Relaxed structures from a DFT study of P on N's site at the intrinsic stacking fault on (111) in GaN (F-43m)

They can include metastable forms and reference structures, such as a clean host or a free molecule. Learned potentials proposed many of the starting structures, and made any amorphous part.

A guest at one site (Ga96N95P), relaxed in r2SCAN:
192
Lattice="9.543 -5.5097 0 0 11.0193 0 0 0 20.7713" pbc="T T T"
Ga 4.771 -2.753 -0.002
Ga 4.772 2.756 -0.002
Ga 0 5.51 -0.002
N 4.784 -2.761 1.95
P 0 0.001 1.946
N 6.362 0.001 1.941
N 4.758 2.748 1.95
N 0 5.526 1.95
N 3.181 5.511 1.941
N 7.919 -2.685 1.952
N 3.257 -0.005 1.952
N 7.909 2.693 1.952
N 1.624 2.825 1.952
N 6.285 5.505 1.952
N 1.633 8.202 1.952
Ga 6.372 -3.678 2.601
Ga 4.817 -0.935 2.604
Ga 7.945 -0.868 2.604
Ga 3.171 1.832 2.601
Ga 6.323 1.807 2.604
Ga 1.598 4.641 2.604
Ga 4.725 4.575 2.604
Ga 3.219 7.316 2.604
Ga 0 7.359 2.601
Ga 1.792 -1.034 2.687
Ga 0 2.071 2.687
Ga 7.75 4.476 2.687
N 6.369 -3.676 4.552
N 1.634 -0.943 4.62
N 4.784 -0.927 4.558
N 7.955 -0.901 4.558
N 3.174 1.834 4.552
N 6.346 1.832 4.558
N 0 1.888 4.62
N 1.588 4.609 4.558
N 4.758 4.582 4.558
N 7.908 4.567 4.62
N 3.196 7.341 4.558
N 0 7.356 4.552
Ga 7.953 -4.591 5.208
Ga 3.217 -1.856 5.246
Ga 6.376 -1.839 5.204
Ga 1.59 0.919 5.208
Ga 4.762 0.909 5.204
Ga 7.948 0.933 5.204
Ga 0 3.716 5.246
Ga 3.167 3.671 5.204
Ga 6.325 3.653 5.246
Ga 1.595 6.443 5.204
Ga 4.781 6.419 5.204
Ga 0 9.185 5.207
N 7.952 -4.59 7.158
N 3.196 -1.844 7.181
N 6.368 -1.837 7.152
N 1.591 0.92 7.158
N 4.767 0.916 7.152
N 7.951 0.925 7.152
N 0 3.692 7.181
N 3.175 3.673 7.152
N 6.347 3.666 7.181
N 1.592 6.435 7.152
N 4.776 6.425 7.152
N 0 9.184 7.158
Ga 4.785 -2.761 7.812
Ga 7.955 -2.753 7.806
Ga 0 0.001 7.803
Ga 3.18 -0.001 7.806
Ga 6.362 0.001 7.798
Ga 4.758 2.749 7.812
Ga 1.588 2.756 7.806
Ga 7.951 2.758 7.806
Ga 0 5.526 7.812
Ga 3.181 5.511 7.798
Ga 6.363 5.509 7.806
Ga 1.592 8.268 7.806
N 7.952 -2.753 9.75
N 0 0.002 9.748
N 3.181 0.002 9.75
N 6.362 0.002 9.744
N 1.591 2.757 9.75
N 7.952 2.756 9.75
N 3.181 5.511 9.744
N 6.362 5.511 9.75
N 1.591 8.266 9.75
N 4.776 -2.756 9.753
N 4.767 2.754 9.753
N 0 5.517 9.753
Ga 7.953 -4.59 10.391
Ga 3.182 -1.836 10.389
Ga 6.364 -1.833 10.394
Ga 1.59 0.92 10.391
Ga 4.772 0.918 10.394
Ga 7.95 0.921 10.394
Ga 0 3.676 10.389
Ga 3.179 3.676 10.394
Ga 6.361 3.674 10.389
Ga 1.593 6.43 10.394
Ga 4.771 6.427 10.394
Ga 0 9.185 10.391
N 7.952 -4.589 12.335
N 3.179 -1.834 12.333
N 6.361 -1.833 12.338
N 1.591 0.92 12.335
N 4.773 0.92 12.338
N 7.951 0.918 12.338
N 0 3.673 12.333
N 3.182 3.676 12.338
N 6.363 3.676 12.333
N 1.591 6.428 12.338
N 4.769 6.43 12.338
N 0 9.184 12.335
Ga 4.768 -2.751 12.976
Ga 7.952 -2.752 12.975
Ga 0 0.002 12.974
Ga 3.182 0.002 12.975
Ga 6.362 0.002 12.984
Ga 1.591 2.757 12.975
Ga 4.775 2.759 12.976
Ga 7.952 2.756 12.975
Ga 0 5.507 12.976
Ga 3.181 5.511 12.984
Ga 6.361 5.511 12.975
Ga 1.591 8.266 12.975
N 7.95 -2.753 14.921
N 4.763 -2.748 14.921
N 0 0.002 14.92
N 3.183 0.004 14.921
N 6.362 0.002 14.932
N 1.593 2.757 14.921
N 4.78 2.762 14.921
N 7.953 2.754 14.921
N 0 5.501 14.921
N 3.181 5.511 14.932
N 6.36 5.514 14.921
N 1.589 8.264 14.921
Ga 6.352 -3.666 15.556
Ga 1.592 -0.918 15.559
Ga 4.769 -0.915 15.574
Ga 7.952 -0.92 15.574
Ga 0 1.841 15.559
Ga 3.19 1.844 15.556
Ga 6.365 1.839 15.574
Ga 1.591 4.59 15.574
Ga 4.774 4.595 15.574
Ga 7.95 4.592 15.559
Ga 0 7.337 15.556
Ga 3.178 7.349 15.574
N 6.341 -3.66 17.496
N 1.592 -0.918 17.505
N 4.767 -0.913 17.523
N 7.951 -0.923 17.523
N 0 1.84 17.504
N 6.367 1.84 17.523
N 3.202 1.85 17.496
N 1.592 4.587 17.523
N 4.776 4.597 17.523
N 7.951 4.592 17.504
N 0 7.323 17.496
N 3.175 7.349 17.523
Ga 7.928 -4.576 18.115
Ga 1.615 0.934 18.115
Ga 0 9.156 18.115
Ga 3.177 -1.833 18.17
Ga 6.356 -1.833 18.168
Ga 4.776 0.924 18.168
Ga 7.954 0.914 18.168
Ga 0 3.67 18.17
Ga 3.187 3.676 18.168
Ga 6.365 3.677 18.17
Ga 1.589 6.424 18.168
Ga 4.767 6.434 18.168
N 7.913 -4.567 20.049
N 1.63 0.942 20.049
N 0 9.138 20.049
N 3.178 -1.834 20.122
N 6.357 -1.834 20.117
N 4.775 0.923 20.117
N 7.954 0.915 20.117
N 0 3.672 20.122
N 3.185 3.675 20.117
N 6.364 3.676 20.122
N 1.589 6.425 20.117
N 4.768 6.432 20.117
Ga 0 0.001 20.513
Ga 7.951 -2.751 20.767
Ga 3.184 0.001 20.767
Ga 6.362 0.001 20.763
Ga 1.592 2.759 20.767
Ga 7.951 2.753 20.767
Ga 3.181 5.511 20.763
Ga 6.358 5.511 20.767
Ga 1.592 8.263 20.767

A guest at one site (Ga96N95P), relaxed in r2SCAN:
192
Lattice="9.543 -5.5097 0 0 11.0193 0 0 0 20.7713" pbc="T T T"
Ga 7.963 -2.76 0.004
Ga 6.408 -0.017 0.007
Ga 9.535 0.05 0.007
Ga 4.762 2.75 0.004
Ga 7.914 2.725 0.007
Ga 6.316 5.493 0.007
Ga 3.189 5.559 0.007
Ga 4.81 8.234 0.007
Ga 1.591 8.277 0.004
Ga 3.383 -0.116 0.09
Ga 1.591 2.989 0.09
Ga 9.341 5.394 0.089
N 4.787 -2.76 1.961
N 7.96 -2.758 1.954
N 3.225 -0.025 2.023
N 6.375 -0.01 1.961
N 7.937 2.75 1.96
N 1.591 2.806 2.023
N 4.764 2.751 1.954
N 0.003 5.527 1.961
N 3.179 5.527 1.961
N 6.349 5.5 1.96
N 9.499 5.485 2.023
N 1.591 8.274 1.954
Ga 1.591 -0.916 2.611
Ga 4.808 -0.939 2.649
Ga 7.967 -0.921 2.606
Ga 0.001 1.837 2.611
Ga 3.18 1.837 2.611
Ga 6.352 1.827 2.606
Ga 9.539 1.851 2.606
Ga 1.591 4.635 2.649
Ga 4.757 4.589 2.606
Ga 7.916 4.571 2.649
Ga 6.372 7.337 2.606
Ga 3.185 7.361 2.606
N 6.367 -3.676 4.555
N 1.591 -0.917 4.562
N 4.787 -0.926 4.585
N 7.959 -0.92 4.555
N 0 1.837 4.562
N 3.181 1.837 4.562
N 6.357 1.833 4.555
N 1.591 4.61 4.585
N 4.766 4.59 4.555
N 7.938 4.584 4.585
N -0.001 7.354 4.555
N 3.182 7.354 4.555
Ga 7.954 -4.593 5.208
Ga 3.182 -1.833 5.208
Ga 6.376 -1.843 5.213
Ga 1.591 0.919 5.205
Ga 4.77 0.917 5.208
Ga 7.953 0.919 5.197
Ga 0.003 3.674 5.208
Ga 3.179 3.674 5.208
Ga 6.349 3.666 5.213
Ga 9.542 3.676 5.208
Ga 1.591 6.444 5.213
Ga 4.772 6.429 5.197
N 7.953 0.919 7.145
N 4.772 6.429 7.145
N 7.953 -4.59 7.154
N 3.181 -1.836 7.154
N 6.367 -1.838 7.156
N 1.591 0.919 7.152
N 4.772 0.919 7.154
N 0 3.674 7.154
N 3.181 3.674 7.154
N 6.357 3.671 7.156
N 1.591 6.435 7.156
N 0 9.184 7.154
Ga 4.773 -2.755 7.795
Ga 7.955 -2.755 7.802
Ga 0 0.001 7.798
Ga 3.181 0.001 7.798
Ga 6.364 0.001 7.795
Ga 1.591 2.756 7.798
Ga 4.769 2.754 7.802
Ga 7.952 2.754 7.795
Ga 0 5.512 7.795
Ga 3.182 5.512 7.795
Ga 6.361 5.511 7.795
Ga 1.591 8.268 7.802
N 4.771 -2.756 9.74
N 7.952 -2.753 9.745
N -0.001 0.001 9.742
N 3.182 0.001 9.742
N 6.364 0.002 9.74
N 9.541 0.002 9.74
N 1.591 2.757 9.742
N 4.772 2.756 9.745
N 7.953 2.754 9.739
N 3.183 5.511 9.74
N 6.361 5.512 9.74
N 1.591 8.265 9.745
Ga 7.951 -4.591 10.383
Ga 3.182 -1.837 10.383
Ga 6.359 -1.834 10.382
Ga 1.591 0.919 10.382
Ga 4.773 0.919 10.383
Ga 7.953 0.919 10.388
Ga 0 3.676 10.383
Ga 3.182 3.676 10.383
Ga 6.365 3.676 10.382
Ga 9.542 3.673 10.383
Ga 1.591 6.425 10.382
Ga 4.772 6.429 10.388
N 7.95 -4.588 12.327
N 6.353 -1.83 12.326
N 9.54 -1.835 12.327
N 1.59 0.919 12.326
N 4.774 0.921 12.327
N 7.952 0.919 12.335
N 3.184 3.675 12.327
N 6.371 3.679 12.326
N 1.59 6.419 12.326
N 4.771 6.429 12.335
N 0.001 9.181 12.327
N 3.18 9.181 12.327
Ga 4.769 -2.753 12.977
Ga 7.943 -2.748 12.959
Ga 3.183 0 12.962
Ga 6.36 0.003 12.977
Ga 1.59 2.758 12.962
Ga 4.781 2.761 12.959
Ga 7.955 2.757 12.977
Ga -0.001 5.508 12.977
Ga 3.182 5.508 12.977
Ga 6.364 5.513 12.977
Ga 9.541 5.509 12.962
Ga 1.59 8.254 12.958
N 9.541 -5.509 14.908
N 4.766 -2.752 14.926
N 7.932 -2.742 14.899
N 3.183 0 14.908
N 6.358 0.005 14.926
N 9.542 -0.004 14.926
N 1.591 2.758 14.908
N 4.792 2.768 14.899
N 7.958 2.757 14.926
N 3.182 5.505 14.926
N 6.366 5.515 14.926
N 1.59 8.241 14.899
Ga 9.519 -3.658 15.518
Ga 3.205 1.852 15.518
Ga 1.591 10.074 15.518
Ga 6.358 -3.668 15.571
Ga 4.768 -0.915 15.572
Ga 7.947 -0.916 15.571
Ga 6.366 1.842 15.571
Ga 1.591 4.589 15.572
Ga 4.777 4.594 15.571
Ga 7.956 4.594 15.572
Ga 0.001 7.342 15.571
Ga 3.18 7.342 15.571
N 6.359 -3.669 17.52
N 9.504 -3.649 17.452
N 4.769 -0.916 17.524
N 7.948 -0.916 17.52
N 6.365 1.841 17.52
N 3.221 1.86 17.452
N 1.591 4.59 17.524
N 4.776 4.594 17.52
N 7.955 4.594 17.524
N 0.001 7.343 17.52
N 3.18 7.343 17.52
N 1.591 10.056 17.452
Ga 1.591 0.919 17.916
Ga 7.949 -4.591 18.169
Ga 3.183 -1.838 18.169
Ga 6.362 -1.835 18.172
Ga 9.542 -1.833 18.169
Ga 4.775 0.919 18.169
Ga 7.953 0.919 18.166
Ga 3.183 3.677 18.169
Ga 6.362 3.674 18.172
Ga 9.541 3.671 18.169
Ga 1.591 6.429 18.172
Ga 4.772 6.429 18.166
N 6.375 -1.843 20.124
N 9.51 -1.767 20.126
P 1.591 0.919 20.121
N 4.848 0.913 20.126
N 7.953 0.919 20.115
N 9.5 3.611 20.126
N 3.214 3.743 20.126
N 6.349 3.666 20.124
N 1.591 6.444 20.124
N 4.772 6.429 20.115
N 7.876 6.423 20.126
N 3.224 9.12 20.126
